Monoclinic Pb4At5I3 from first principles

Pb4At5I3 was derived from PbAt2 (P63mc; itself a constructed crystal) by replacing 37.5% of the At by I in an ordered pattern.

Method
r2SCAN+rVV10: meta-GGA DFT (our DFT code), gave the structure
HSE06: hybrid DFT (our DFT code), at the r2SCAN+rVV10 geometry

Computing times, on virtual CPUs of a shared AMD EPYC server
Method | k-points | One run
r2SCAN+rVV10 (our DFT code) | 5×5×5 | 2.9 min on 8 CPUs
HSE06 (our DFT code) | 3×3×3 | 2.4 min on 8 CPUs
DD-r2SCANH (our DFT code) | 3×3×3 | 1.7 min on 8 CPUs
One run is the wall time to compute the 12-atom cell from scratch, at fixed geometry with those k-points, plus any analysis of its bands, orbitals and charges, which differs between methods. One run of DD-r2SCANH (our DFT code) leaves out the run for its permittivity.

Spin-orbit coupling is left out of the properties listed below, though the crystal holds I and Pb. The formation energy's elemental references include the I2 molecule. Spin-orbit coupling splits the 6p bands of At by 2 eV or more, so the gaps, masses and densities of states of a method without it are rough.

Properties
Property | Method and value
Band gap (eV) | r2SCAN+rVV10 gives 2.09, HSE06 gives 2.38
Formation energy (eV/atom) | r2SCAN+rVV10 gives −0.899
Volume per atom (Å³) | r2SCAN+rVV10 gives 43.78

In r2SCAN+rVV10 the gap is direct in this ordered cell; the valence edge is mainly At p; the conduction edge is mainly Pb p. BEEF-vdW in the program VASP disagrees on the volume per atom, giving 50.14 Å³.

Stability
At 0 K, r2SCAN+rVV10 finds no imaginary vibration at the zone centre.

Structure
The crystal is monoclinic (Cm). Its primitive cell in extended XYZ format, in Å:
12
Lattice="-2.2952 0 -3.9754 6.8782 -0.007 -3.9711 -2.281 -14.4054 3.9672" pbc="T T T"
Pb 2.282 -0.03 -1.318
Pb 4.578 -0.029 -5.293
Pb 4.597 -7.2 -2.654
Pb 0.015 -7.194 -2.659
At 2.29 -12.456 -3.973
At 0.007 -12.454 -0.004
At 2.315 -5.216 -3.987
At -2.281 -9.175 -1.333
At -0.013 -2.009 -2.643
I 0.011 -5.33 -0.006
I 2.301 -9.074 -1.328
I 4.578 -1.907 -2.643